Relaxed structures: Fm-3m KCl(100) on Pm-3m CsPbCl3(100)

8 cells of KCl(100) on 5 of CsPbCl3(100), with [010] along [012]; the film is strained by +0.8% and +0.8% in the plane and +0.1% along its normal. The learned potential PET-MAD placed the film on the substrate, for up to three pairs of terminations. DFT then relaxed up to 6 Å on each side of the interface, with the rest of the substrate held and the rest of the film rigid, and the same atoms of each slab alone.

The interface (108 Cl, 20 Cs, 48 K and 20 Pb atoms), relaxed in r2SCAN+rVV10:
196
Lattice="5.6251 11.2503 0 -11.2503 5.6251 0 0 0 51.84" pbc="T T F"
Cl -2.85 2.801 6.799
Cl -8.475 8.427 6.799
Cl -2.85 8.427 6.799
Cl 2.775 8.427 6.799
Cl -2.85 14.052 6.799
Cs -5.633 5.624 7.344
Cs -0.008 5.624 7.344
Cs -5.633 11.249 7.344
Cs -0.008 11.249 7.344
Cs 5.617 11.249 7.344
Pb -2.825 2.815 9.57
Pb -8.45 8.44 9.57
Pb -2.825 8.44 9.57
Pb 2.801 8.44 9.57
Pb -2.825 14.065 9.57
Cl -0.009 2.798 9.708
Cl -8.457 5.627 9.703
Cl -2.832 5.626 9.703
Cl 2.793 5.627 9.703
Cl -5.634 8.424 9.708
Cl -0.009 8.424 9.708
Cl -2.832 11.252 9.703
Cl 2.793 11.252 9.703
Cl -5.634 14.049 9.708
Cl -0.009 14.049 9.708
Cs 0 0 12.495
Cl -2.813 2.813 12.495
Cs -5.625 5.625 12.495
Cs 0 5.625 12.495
Cl -8.438 8.438 12.495
Cl -2.813 8.438 12.495
Cl 2.813 8.438 12.495
Cs -5.625 11.25 12.495
Cs 0 11.25 12.495
Cl -2.813 14.063 12.495
Cl -5.625 2.813 15.308
Pb -2.813 2.813 15.308
Cl 0 2.813 15.308
Cl -8.438 5.625 15.308
Cl -2.813 5.625 15.308
Cl 2.813 5.625 15.308
Pb -8.438 8.438 15.308
Cl -5.625 8.438 15.308
Pb -2.813 8.438 15.308
Cl 0 8.438 15.308
Pb 2.813 8.438 15.308
Cl -2.813 11.25 15.308
Cl 2.813 11.25 15.308
Cl -5.625 14.063 15.308
Pb -2.813 14.063 15.308
Cs 0 0 18.12
Cl -2.813 2.813 18.12
Cs -5.625 5.625 18.12
Cs 0 5.625 18.12
Cl -8.438 8.438 18.12
Cl -2.813 8.438 18.12
Cl 2.813 8.438 18.12
Cs -5.625 11.25 18.12
Cs 0 11.25 18.12
Cl -2.813 14.063 18.12
Cl -5.625 2.813 20.933
Pb -2.813 2.813 20.933
Cl 0 2.813 20.933
Cl -8.438 5.625 20.933
Cl -2.813 5.625 20.933
Cl 2.813 5.625 20.933
Pb -8.438 8.438 20.933
Cl -5.625 8.438 20.933
Pb -2.813 8.438 20.933
Cl 0 8.438 20.933
Pb 2.813 8.438 20.933
Cl -2.813 11.25 20.933
Cl 2.813 11.25 20.933
Cl -5.625 14.063 20.933
Pb -2.813 14.063 20.933
Cs 0.119 5.593 23.578
Cs -5.676 16.69 23.605
Cl -2.901 2.786 23.735
Cs -5.541 5.705 23.655
Cs -0.099 11.404 23.669
Cl -3.134 8.323 23.827
Cl 3.15 8.397 23.822
Cl -8.469 8.765 23.811
Cl -2.814 13.749 23.839
Cs -5.608 11.224 24.09
Cl -0.004 8.484 25.538
Cl -8.431 5.604 25.559
Cl -0.047 2.13 26.262
Cl -5.577 3.343 26.321
Cl -2.114 5.53 26.29
Cl 2.276 11.264 26.322
Cl 2.612 5.616 26.402
Cl -5.671 8.27 26.39
Cl -2.743 11.175 26.389
Cl -5.603 14.184 26.403
Pb -2.782 2.79 26.489
Pb -2.666 8.306 26.473
Pb -8.551 8.363 26.479
Pb 2.725 8.514 26.509
Pb -2.717 14.213 26.519
K -0.069 0.935 29.275
Cl -8.474 5.285 29.305
Cl -0.045 8.261 29.335
Cl -2.796 2.619 29.438
Cl 1.528 3.638 29.439
K -5.568 4.188 29.414
K -1.208 5.391 29.36
K 1.158 11.135 29.359
K 2.698 6.509 29.542
Cl -3.914 6.934 29.487
K -6.743 8.108 29.545
Cl 3.824 9.481 29.458
Cl -1.557 12.773 29.503
K -4.581 13.807 29.547
K -2.841 9.954 29.576
Cl -5.717 10.991 29.618
Cl -0.051 1.086 32.474
Cl -5.597 4.043 32.53
K -8.459 5.354 32.506
Cl -1.343 5.352 32.511
K -0.021 8.215 32.518
Cl 1.321 11.06 32.511
K -2.81 2.573 32.575
K 1.417 3.861 32.562
Cl 2.74 6.73 32.589
K -4.122 6.814 32.575
Cl -6.995 8.13 32.585
K 4.092 9.579 32.567
Cl -2.802 9.673 32.6
K -5.66 10.995 32.635
K -1.449 12.523 32.58
Cl -4.316 13.848 32.589
K -0.023 1.157 35.676
Cl -2.836 2.563 35.676
K -5.648 3.97 35.676
Cl 1.383 3.97 35.676
Cl -8.461 5.376 35.676
K -1.43 5.376 35.676
Cl -4.242 6.782 35.676
K 2.789 6.782 35.676
K -7.055 8.189 35.676
Cl -0.023 8.189 35.676
K -2.836 9.595 35.676
Cl 4.196 9.595 35.676
Cl -5.648 11.001 35.676
K 1.383 11.001 35.676
Cl -1.43 12.407 35.676
K -4.242 13.814 35.676
Cl -0.023 1.157 38.798
K -2.836 2.563 38.798
Cl -5.648 3.97 38.798
K 1.383 3.97 38.798
K -8.461 5.376 38.798
Cl -1.43 5.376 38.798
K -4.242 6.782 38.798
Cl 2.789 6.782 38.798
Cl -7.055 8.189 38.798
K -0.023 8.189 38.798
Cl -2.836 9.595 38.798
K 4.196 9.595 38.798
K -5.648 11.001 38.798
Cl 1.383 11.001 38.798
K -1.43 12.407 38.798
Cl -4.242 13.814 38.798
K -0.011 1.164 41.923
Cl -2.84 2.56 41.922
K -5.636 3.976 41.923
Cl 1.379 3.967 41.922
Cl -8.466 5.373 41.922
K -1.418 5.383 41.923
Cl -4.247 6.779 41.922
K 2.801 6.789 41.923
K -7.043 8.195 41.923
Cl -0.028 8.186 41.922
K -2.824 9.601 41.923
Cl 4.191 9.592 41.922
Cl -5.653 10.998 41.922
K 1.395 11.008 41.923
Cl -1.434 12.404 41.922
K -4.23 13.82 41.923
Cl -0.023 1.152 45.041
K -2.834 2.561 45.022
Cl -5.648 3.965 45.041
K 1.384 3.968 45.022
K -8.46 5.374 45.022
Cl -1.429 5.371 45.041
K -4.241 6.78 45.022
Cl 2.789 6.778 45.041
Cl -7.054 8.184 45.041
K -0.022 8.187 45.022
Cl -2.836 9.59 45.041
K 4.197 9.593 45.022
K -5.647 10.999 45.022
Cl 1.383 10.996 45.041
K -1.428 12.405 45.022
Cl -4.242 13.809 45.041

The strained slab of Fm-3m KCl(100) alone (48 Cl and 48 K atoms), relaxed in r2SCAN+rVV10:
96
Lattice="5.6251 11.2503 0 -11.2503 5.6251 0 0 0 28.8" pbc="T T F"
K -0.018 1.156 6.631
Cl -2.834 2.56 6.605
K -5.643 3.966 6.631
Cl 1.385 3.968 6.605
Cl -8.458 5.373 6.604
K -1.427 5.372 6.631
Cl -4.241 6.777 6.604
K 2.793 6.78 6.631
K -7.051 8.185 6.632
Cl -0.023 8.185 6.604
K -2.834 9.592 6.63
Cl 4.196 9.595 6.602
Cl -5.648 10.996 6.601
K 1.384 11.001 6.631
Cl -1.43 12.405 6.605
K -4.242 13.811 6.631
Cl -0.02 1.157 9.718
K -2.831 2.559 9.712
Cl -5.647 3.965 9.717
K 1.385 3.973 9.715
K -8.455 5.375 9.713
Cl -1.431 5.375 9.718
K -4.242 6.782 9.713
Cl 2.792 6.783 9.717
Cl -7.053 8.188 9.717
K -0.019 8.184 9.713
Cl -2.835 9.594 9.716
K 4.2 9.597 9.714
K -5.644 10.999 9.712
Cl 1.381 10.999 9.716
K -1.428 12.406 9.714
Cl -4.244 13.813 9.717
K -0.023 1.157 12.834
Cl -2.836 2.563 12.834
K -5.648 3.97 12.834
Cl 1.383 3.97 12.834
Cl -8.461 5.376 12.834
K -1.43 5.376 12.834
Cl -4.242 6.782 12.834
K 2.789 6.782 12.834
K -7.055 8.189 12.834
Cl -0.023 8.189 12.834
K -2.836 9.595 12.834
Cl 4.196 9.595 12.834
Cl -5.648 11.001 12.834
K 1.383 11.001 12.834
Cl -1.43 12.407 12.834
K -4.242 13.814 12.834
Cl -0.023 1.157 15.957
K -2.836 2.563 15.957
Cl -5.648 3.97 15.957
K 1.383 3.97 15.957
K -8.461 5.376 15.957
Cl -1.43 5.376 15.957
K -4.242 6.782 15.957
Cl 2.789 6.782 15.957
Cl -7.055 8.189 15.957
K -0.023 8.189 15.957
Cl -2.836 9.595 15.957
K 4.196 9.595 15.957
K -5.648 11.001 15.957
Cl 1.383 11.001 15.957
K -1.43 12.407 15.957
Cl -4.242 13.814 15.957
K -0.011 1.164 19.081
Cl -2.84 2.56 19.08
K -5.636 3.976 19.081
Cl 1.379 3.967 19.08
Cl -8.466 5.373 19.08
K -1.418 5.383 19.081
Cl -4.247 6.779 19.08
K 2.801 6.789 19.081
K -7.043 8.195 19.081
Cl -0.028 8.186 19.08
K -2.824 9.601 19.081
Cl 4.191 9.592 19.08
Cl -5.653 10.998 19.08
K 1.395 11.008 19.081
Cl -1.434 12.404 19.08
K -4.23 13.82 19.081
Cl -0.023 1.152 22.199
K -2.834 2.561 22.18
Cl -5.648 3.965 22.199
K 1.384 3.968 22.18
K -8.46 5.374 22.18
Cl -1.429 5.371 22.199
K -4.241 6.78 22.18
Cl 2.789 6.778 22.199
Cl -7.054 8.184 22.199
K -0.022 8.187 22.18
Cl -2.836 9.59 22.199
K 4.197 9.593 22.18
K -5.647 10.999 22.18
Cl 1.383 10.996 22.199
K -1.428 12.405 22.18
Cl -4.242 13.809 22.199

The interface (108 Cl, 20 Cs, 48 K and 20 Pb atoms), relaxed in r2SCAN+rVV10:
196
Lattice="5.6251 11.2503 0 -11.2503 5.6251 0 0 0 51.2" pbc="T T F"
Pb -2.824 2.806 6.508
Pb -8.449 8.431 6.508
Pb -2.824 8.431 6.508
Pb 2.801 8.431 6.508
Pb -2.824 14.056 6.508
Cl -0.003 2.8 6.902
Cl -8.445 5.62 6.902
Cl -2.82 5.62 6.902
Cl 2.805 5.62 6.902
Cl -5.628 8.426 6.902
Cl -0.003 8.426 6.902
Cl -2.82 11.245 6.902
Cl 2.805 11.245 6.902
Cl -5.628 14.051 6.902
Cl -0.003 14.051 6.902
Cl -2.815 2.803 9.184
Cs -5.627 5.618 9.23
Cs -0.002 5.618 9.23
Cl -8.44 8.428 9.184
Cl -2.815 8.428 9.184
Cl 2.81 8.428 9.184
Cs -5.627 11.243 9.23
Cs -0.002 11.243 9.23
Cl -2.815 14.053 9.184
Cs -5.627 16.868 9.23
Cl -5.625 2.813 12.055
Pb -2.813 2.813 12.055
Cl 0 2.813 12.055
Cl -8.438 5.625 12.055
Cl -2.813 5.625 12.055
Cl 2.813 5.625 12.055
Pb -8.438 8.438 12.055
Cl -5.625 8.438 12.055
Pb -2.813 8.438 12.055
Cl 0 8.438 12.055
Pb 2.813 8.438 12.055
Cl -2.813 11.25 12.055
Cl 2.813 11.25 12.055
Cl -5.625 14.063 12.055
Pb -2.813 14.063 12.055
Cs 0 0 14.867
Cl -2.813 2.813 14.867
Cs -5.625 5.625 14.867
Cs 0 5.625 14.867
Cl -8.438 8.438 14.867
Cl -2.813 8.438 14.867
Cl 2.813 8.438 14.867
Cs -5.625 11.25 14.867
Cs 0 11.25 14.867
Cl -2.813 14.063 14.867
Cl -5.625 2.813 17.68
Pb -2.813 2.813 17.68
Cl 0 2.813 17.68
Cl -8.438 5.625 17.68
Cl -2.813 5.625 17.68
Cl 2.813 5.625 17.68
Pb -8.438 8.438 17.68
Cl -5.625 8.438 17.68
Pb -2.813 8.438 17.68
Cl 0 8.438 17.68
Pb 2.813 8.438 17.68
Cl -2.813 11.25 17.68
Cl 2.813 11.25 17.68
Cl -5.625 14.063 17.68
Pb -2.813 14.063 17.68
Cs 0 0 20.492
Cl -2.813 2.813 20.492
Cs -5.625 5.625 20.492
Cs 0 5.625 20.492
Cl -8.438 8.438 20.492
Cl -2.813 8.438 20.492
Cl 2.813 8.438 20.492
Cs -5.625 11.25 20.492
Cs 0 11.25 20.492
Cl -2.813 14.063 20.492
Cl -0.005 2.808 22.954
Cl -8.321 5.598 23.035
Cl -2.987 5.689 23.012
Cl 2.891 11.288 22.999
Cl -5.624 13.945 23.151
Pb -2.815 2.862 23.273
Pb -8.46 8.443 23.334
Pb 2.81 8.482 23.321
Cl 0.005 13.916 23.349
Cl 2.617 5.649 23.359
Cl -0.013 8.522 23.444
Pb -2.799 14.027 23.469
Pb -2.847 8.487 23.55
Cl -5.657 8.804 23.612
Cl -2.755 11.271 24.395
Cs 0.043 0.129 25.485
Cs -0.243 5.278 25.567
Cs -5.817 5.738 25.708
Cs 0.585 11.274 25.72
Cs -6.024 11.662 25.844
Cl -2.514 2.543 26.072
Cl -2.837 7.542 26.142
Cl -8.921 8.393 26.091
Cl 3.127 8.841 26.142
Cl -2.869 14.808 26.124
Cl 0.215 0.639 29.023
Cl -5.324 3.701 28.973
K -8.26 4.827 29.027
Cl -0.877 5.014 29.04
Cl -8.044 11.813 29.01
K -2.503 2.267 29.085
K -3.645 6.475 29.071
Cl -6.566 7.57 29.051
K 0.411 7.868 29.077
K -9.408 8.993 29.058
K 4.326 9.143 29.065
Cl 1.544 10.781 29.089
K -1.27 12.213 29.192
Cl -4.193 13.241 29.171
Cl -2.348 9.337 29.277
K -5.249 10.361 29.325
K -5.303 3.62 32.149
K 0.28 0.722 32.169
Cl -2.496 2.2 32.201
Cl -8.166 4.926 32.171
K -1.021 4.974 32.18
K 3.136 6.328 32.17
Cl -3.831 6.386 32.196
K -6.694 7.689 32.187
Cl 0.372 7.792 32.19
Cl -9.494 9.125 32.188
Cl 4.45 9.186 32.195
K 1.679 10.659 32.198
Cl -1.124 12.088 32.246
K -3.991 13.394 32.23
K -2.436 9.21 32.275
Cl -5.32 10.525 32.301
Cl 0.313 0.752 35.319
K -2.5 2.158 35.319
Cl -5.312 3.564 35.319
K 1.719 3.564 35.319
K -8.125 4.971 35.319
Cl -1.093 4.971 35.319
K -3.906 6.377 35.319
Cl 3.126 6.377 35.319
Cl -6.718 7.783 35.319
K 0.313 7.783 35.319
Cl -2.499 9.189 35.319
K 4.532 9.189 35.319
K -5.312 10.596 35.319
Cl 1.719 10.596 35.319
K -1.093 12.002 35.319
Cl -3.906 13.408 35.319
K 0.313 0.752 38.442
Cl -2.5 2.158 38.442
K -5.312 3.564 38.442
Cl 1.719 3.564 38.442
Cl -8.125 4.971 38.442
K -1.093 4.971 38.442
Cl -3.906 6.377 38.442
K 3.126 6.377 38.442
K -6.718 7.783 38.442
Cl 0.313 7.783 38.442
K -2.499 9.189 38.442
Cl 4.532 9.189 38.442
Cl -5.312 10.596 38.442
K 1.719 10.596 38.442
Cl -1.093 12.002 38.442
K -3.906 13.408 38.442
Cl 0.308 0.749 41.566
K -2.488 2.165 41.567
Cl -5.317 3.561 41.566
K 1.731 3.571 41.567
K -8.113 4.977 41.567
Cl -1.098 4.968 41.566
K -3.894 6.383 41.567
Cl 3.121 6.374 41.566
Cl -6.723 7.78 41.566
K 0.325 7.79 41.567
Cl -2.504 9.186 41.566
K 4.544 9.196 41.567
K -5.3 10.602 41.567
Cl 1.715 10.593 41.566
K -1.081 12.009 41.567
Cl -3.91 13.405 41.566
K 0.314 0.75 44.666
Cl -2.499 2.153 44.684
K -5.311 3.562 44.666
Cl 1.719 3.56 44.684
Cl -8.124 4.966 44.684
K -1.092 4.968 44.666
Cl -3.906 6.372 44.684
K 3.127 6.375 44.666
K -6.717 7.781 44.666
Cl 0.313 7.779 44.684
K -2.498 9.187 44.666
Cl 4.532 9.185 44.684
Cl -5.312 10.591 44.684
K 1.721 10.594 44.666
Cl -1.093 11.997 44.684
K -3.904 13.406 44.666
